Relaxed structures: P63/mmc Pt2Si3(10-10) on F-43m InP(110)

3 cells of Pt2Si3(10-10) on 6 of InP(110), with [1-210] along [001]; the film is strained by +4.0% and +0.5% in the plane and −2.1% along its normal. The learned potential PET-MAD placed the film on the substrate, for up to three pairs of terminations. DFT then relaxed up to 6 Å on each side of the interface, with the rest of the substrate held and the rest of the film rigid, and the same atoms of each slab alone.

The interface (66 In, 66 P, 48 Pt and 72 Si atoms), relaxed in r2SCAN+rVV10:
252
Lattice="0 11.772 0 -12.4861 0 0 0 0 48" pbc="T T F"
P -10.407 4.235 6.613
P -6.245 4.235 6.613
P -2.083 4.235 6.613
P -10.407 10.121 6.613
P -6.245 10.121 6.613
P -2.083 10.121 6.613
In -8.327 5.468 7.274
In -4.165 5.468 7.274
In -0.003 5.468 7.274
In -8.327 11.354 7.274
In -4.165 11.354 7.274
In -0.003 11.354 7.274
In -10.403 2.93 8.833
In -6.24 2.93 8.833
In -2.079 2.93 8.833
In -10.403 8.816 8.833
In -6.24 8.816 8.833
In -2.079 8.816 8.833
P -12.484 1.466 8.933
P -8.322 1.466 8.933
P -4.16 1.466 8.933
P -12.484 7.352 8.933
P -8.322 7.352 8.933
P -4.16 7.352 8.933
P -10.404 4.383 10.967
P -6.242 4.383 10.967
P -2.08 4.383 10.967
In -12.484 5.865 11.027
In -8.322 5.865 11.027
In -4.16 5.865 11.027
P -10.404 10.269 10.967
P -6.242 10.269 10.967
P -2.08 10.269 10.967
In -12.484 11.752 11.027
In -8.322 11.752 11.027
In -4.16 11.752 11.027
P -8.324 1.472 13.073
P -4.162 1.472 13.073
P 0 1.472 13.073
In -10.405 2.943 13.073
In -6.243 2.943 13.073
In -2.081 2.943 13.073
P -8.324 7.358 13.073
P -4.162 7.358 13.073
P 0 7.358 13.073
In -10.405 8.829 13.073
In -6.243 8.829 13.073
In -2.081 8.829 13.073
In -8.324 0 15.154
In -4.162 0 15.154
In 0 0 15.154
P -10.405 4.415 15.154
P -6.243 4.415 15.154
P -2.081 4.415 15.154
In -8.324 5.886 15.154
In -4.162 5.886 15.154
In 0 5.886 15.154
P -10.405 10.3 15.154
P -6.243 10.3 15.154
P -2.081 10.3 15.154
P -8.324 1.472 17.235
P -4.162 1.472 17.235
P 0 1.472 17.235
In -10.405 2.943 17.235
In -6.243 2.943 17.235
In -2.081 2.943 17.235
P -8.324 7.358 17.235
P -4.162 7.358 17.235
P 0 7.358 17.235
In -10.405 8.829 17.235
In -6.243 8.829 17.235
In -2.081 8.829 17.235
In -8.324 0 19.316
In -4.162 0 19.316
In 0 0 19.316
P -10.405 4.415 19.316
P -6.243 4.415 19.316
P -2.081 4.415 19.316
In -8.324 5.886 19.316
In -4.162 5.886 19.316
In 0 5.886 19.316
P -10.405 10.3 19.316
P -6.243 10.3 19.316
P -2.081 10.3 19.316
P -8.324 1.472 21.397
P -4.162 1.472 21.397
P 0 1.472 21.397
In -10.405 2.943 21.397
In -6.243 2.943 21.397
In -2.081 2.943 21.397
P -8.324 7.358 21.397
P -4.162 7.358 21.397
P 0 7.358 21.397
In -10.405 8.829 21.397
In -6.243 8.829 21.397
In -2.081 8.829 21.397
P -2.083 4.399 23.427
In -12.455 5.814 23.426
In -4.195 5.82 23.431
P -2.083 10.368 23.413
In -12.411 11.72 23.419
In -4.239 11.726 23.424
P -10.35 4.389 23.533
P -6.296 4.389 23.535
In -8.322 5.925 23.531
P -10.334 10.299 23.478
P -6.309 10.296 23.484
In -8.32 0.125 23.623
In -2.083 2.618 25.231
P -12.305 1.522 25.405
P -4.346 1.522 25.419
P -4.123 7.374 25.429
P -0.035 7.376 25.414
In -2.079 8.825 25.427
In -10.401 8.766 25.502
In -6.238 8.777 25.522
In -10.281 3.038 25.737
In -6.367 3.047 25.745
P -8.318 7.362 25.676
P -8.321 1.382 25.932
P -2.085 10.72 27.089
P -2.072 4.083 27.219
In -3.905 5.89 27.446
In -0.246 5.897 27.436
In -12.265 0.154 27.5
In -4.38 0.169 27.527
P -10.375 4.864 27.639
P -6.274 4.873 27.66
P -10.46 10.06 27.675
P -6.183 10.061 27.709
In -8.329 6.517 28.166
In -8.332 11.552 28.247
Si -2.035 3.089 29.231
Si -2.048 7.033 29.229
Si -2.051 10.852 29.291
Si -10.707 9.079 29.736
Si -10.588 1.191 29.783
Si -5.971 1.173 29.79
Si -5.889 9.06 29.762
Si -10.674 4.899 29.878
Si -5.925 4.891 29.892
Pt -3.446 1.108 29.975
Pt -0.622 1.092 29.953
Pt -3.45 5.021 30.179
Pt -0.661 5 30.205
Pt -3.434 8.977 30.168
Pt -0.677 8.972 30.171
Pt -9.706 7.026 30.694
Pt -6.885 7.002 30.76
Si -12.092 7.002 30.914
Si -4.49 7.006 30.93
Si -12.12 3.002 31.006
Si -4.453 3.018 31.005
Pt -6.899 10.948 30.985
Si -12.098 10.96 30.984
Pt -9.676 10.961 30.968
Si -4.476 10.971 30.987
Pt -6.903 3.035 31.058
Pt -9.673 3.069 31.057
Si -8.295 5.086 31.839
Si -8.283 8.948 31.825
Si -8.309 1.118 31.969
Si -2.019 1.145 32.138
Si -2.061 5.062 32.279
Si -2.049 8.997 32.273
Si -10.552 7.066 33.04
Si -6.006 7.004 33.074
Si -10.651 3.147 33.218
Si -5.92 3.082 33.215
Pt -3.438 3.144 33.241
Pt -0.65 3.087 33.237
Pt -0.622 7.011 33.174
Pt -3.453 7.059 33.184
Si -5.944 10.91 33.176
Pt -0.632 10.91 33.22
Si -10.612 10.975 33.173
Pt -3.437 10.968 33.216
Pt -6.878 1.091 34.223
Pt -9.687 1.189 34.231
Pt -6.884 5.047 34.207
Pt -9.681 5.146 34.197
Pt -6.883 8.93 34.208
Pt -9.675 9.013 34.193
Si -12.164 1.119 34.265
Si -4.399 1.149 34.269
Si -12.14 5.081 34.262
Si -4.426 5.106 34.266
Si -12.132 8.953 34.259
Si -4.422 8.993 34.265
Si -8.284 3.105 35.323
Si -8.284 7.029 35.323
Si -8.284 10.953 35.323
Si -2.043 3.103 35.388
Si -2.043 7.027 35.388
Si -2.043 10.951 35.388
Si -5.926 1.117 36.467
Pt -0.633 1.087 36.469
Si -10.636 1.168 36.471
Pt -3.44 1.194 36.478
Si -5.926 5.041 36.467
Pt -0.633 5.011 36.469
Si -10.636 5.093 36.471
Pt -3.44 5.119 36.478
Pt -0.633 8.935 36.469
Si -10.636 9.017 36.471
Si -5.926 8.965 36.467
Pt -3.44 9.043 36.478
Si -12.183 3.072 37.538
Pt -9.681 3.14 37.522
Pt -6.882 3.068 37.516
Si -4.382 3.134 37.541
Si -12.183 6.996 37.538
Pt -6.882 6.992 37.516
Pt -9.681 7.064 37.522
Si -4.382 7.058 37.541
Si -12.183 10.919 37.538
Pt -6.882 10.916 37.516
Pt -9.681 10.988 37.522
Si -4.382 10.982 37.541
Si -8.283 1.143 38.547
Si -8.283 5.067 38.547
Si -8.283 8.991 38.547
Si -2.045 1.134 38.797
Si -2.045 5.058 38.797
Si -2.045 8.982 38.797
Si -10.66 3.106 39.741
Si -5.905 3.09 39.738
Pt -3.459 3.104 39.742
Pt -0.619 3.088 39.738
Si -10.66 7.03 39.741
Si -5.905 7.014 39.738
Pt -3.459 7.028 39.742
Pt -0.619 7.012 39.738
Si -5.905 10.938 39.738
Pt -0.619 10.936 39.738
Si -10.66 10.954 39.741
Pt -3.459 10.952 39.742
Pt -9.677 1.146 40.748
Pt -6.889 1.125 40.742
Pt -6.889 5.049 40.742
Pt -9.677 5.07 40.748
Pt -9.677 8.994 40.748
Pt -6.889 8.973 40.742
Si -12.131 1.135 40.789
Si -4.436 1.137 40.792
Si -12.131 5.059 40.789
Si -4.436 5.061 40.792
Si -12.131 8.983 40.789
Si -4.436 8.985 40.792
Si -8.283 3.097 41.42
Si -8.283 7.021 41.42
Si -8.283 10.946 41.42

The strained slab of P63/mmc Pt2Si3(10-10) alone (48 Pt and 72 Si atoms), relaxed in r2SCAN+rVV10:
120
Lattice="0 11.772 0 -12.4861 0 0 0 0 25.6" pbc="T T F"
Si -2.04 3.074 6.598
Si -2.04 6.998 6.598
Si -2.04 10.922 6.598
Si -10.709 1.11 7.319
Si -5.857 1.114 7.315
Si -10.709 5.034 7.318
Si -5.858 5.038 7.317
Si -10.709 8.958 7.319
Si -5.858 8.962 7.316
Pt -3.414 1.129 7.488
Pt -0.667 1.094 7.492
Pt -0.667 5.018 7.49
Pt -3.414 5.053 7.491
Pt -0.667 8.942 7.491
Pt -3.414 8.977 7.49
Si -12.142 3.06 8.407
Pt -9.686 3.078 8.422
Pt -6.881 3.07 8.419
Si -4.425 3.088 8.406
Si -12.142 6.983 8.406
Pt -9.686 7.001 8.422
Pt -6.881 6.995 8.419
Si -4.425 7.012 8.406
Si -12.142 10.907 8.407
Pt -9.686 10.925 8.422
Pt -6.881 10.919 8.419
Si -4.425 10.936 8.406
Si -8.284 1.112 9.318
Si -8.283 5.036 9.318
Si -8.283 8.96 9.318
Si -2.044 1.113 9.581
Si -2.041 5.037 9.581
Si -2.042 8.961 9.581
Si -10.637 3.086 10.591
Si -5.93 3.065 10.588
Si -10.637 7.01 10.591
Si -5.93 6.989 10.589
Si -10.637 10.934 10.591
Si -5.93 10.913 10.588
Pt -0.644 3.041 10.665
Pt -3.439 3.109 10.666
Pt -3.439 7.034 10.666
Pt -0.644 6.964 10.665
Pt -0.644 10.888 10.665
Pt -3.439 10.958 10.666
Pt -9.683 1.134 11.65
Pt -6.886 1.093 11.643
Pt -6.886 5.017 11.643
Pt -9.683 5.058 11.65
Pt -6.886 8.941 11.643
Pt -9.683 8.982 11.65
Si -12.154 1.088 11.696
Si -4.413 1.138 11.7
Si -12.154 5.012 11.696
Si -4.413 5.062 11.7
Si -12.154 8.936 11.696
Si -4.413 8.986 11.7
Si -8.289 3.077 12.761
Si -2.047 3.075 12.825
Si -8.289 7.001 12.761
Si -2.047 6.999 12.825
Si -8.289 10.925 12.761
Si -2.047 10.923 12.825
Si -10.64 1.14 13.909
Si -5.93 1.089 13.904
Pt -0.637 1.059 13.906
Pt -3.445 1.166 13.915
Si -5.93 5.013 13.904
Pt -0.637 4.983 13.906
Si -10.64 5.064 13.909
Pt -3.445 5.09 13.915
Si -5.93 8.937 13.904
Pt -0.637 8.907 13.906
Si -10.64 8.988 13.909
Pt -3.445 9.014 13.915
Si -12.187 3.043 14.975
Pt -6.886 3.04 14.953
Pt -9.685 3.111 14.959
Si -4.387 3.106 14.978
Si -12.187 6.967 14.975
Pt -9.685 7.035 14.959
Pt -6.886 6.964 14.953
Si -4.387 7.03 14.978
Si -12.187 10.891 14.975
Pt -6.886 10.888 14.953
Pt -9.685 10.96 14.959
Si -4.387 10.954 14.978
Si -8.287 1.115 15.985
Si -8.287 5.038 15.985
Si -8.287 8.963 15.985
Si -2.05 1.106 16.234
Si -2.05 5.03 16.234
Si -2.05 8.954 16.234
Si -10.664 3.078 17.178
Si -5.91 3.062 17.175
Pt -3.464 3.076 17.179
Pt -0.623 3.06 17.176
Si -10.664 7.002 17.178
Si -5.91 6.986 17.175
Pt -3.464 7 17.179
Pt -0.623 6.984 17.176
Si -10.664 10.925 17.178
Si -5.91 10.91 17.175
Pt -3.464 10.924 17.179
Pt -0.623 10.908 17.176
Si -12.136 1.107 18.227
Pt -9.681 1.118 18.185
Pt -6.894 1.097 18.18
Si -4.44 1.109 18.23
Si -12.136 5.031 18.227
Pt -9.681 5.042 18.185
Pt -6.894 5.021 18.18
Si -4.44 5.033 18.23
Pt -6.894 8.945 18.18
Si -12.136 8.955 18.227
Pt -9.681 8.966 18.185
Si -4.44 8.957 18.23
Si -8.287 3.069 18.858
Si -8.287 6.993 18.858
Si -8.287 10.917 18.858
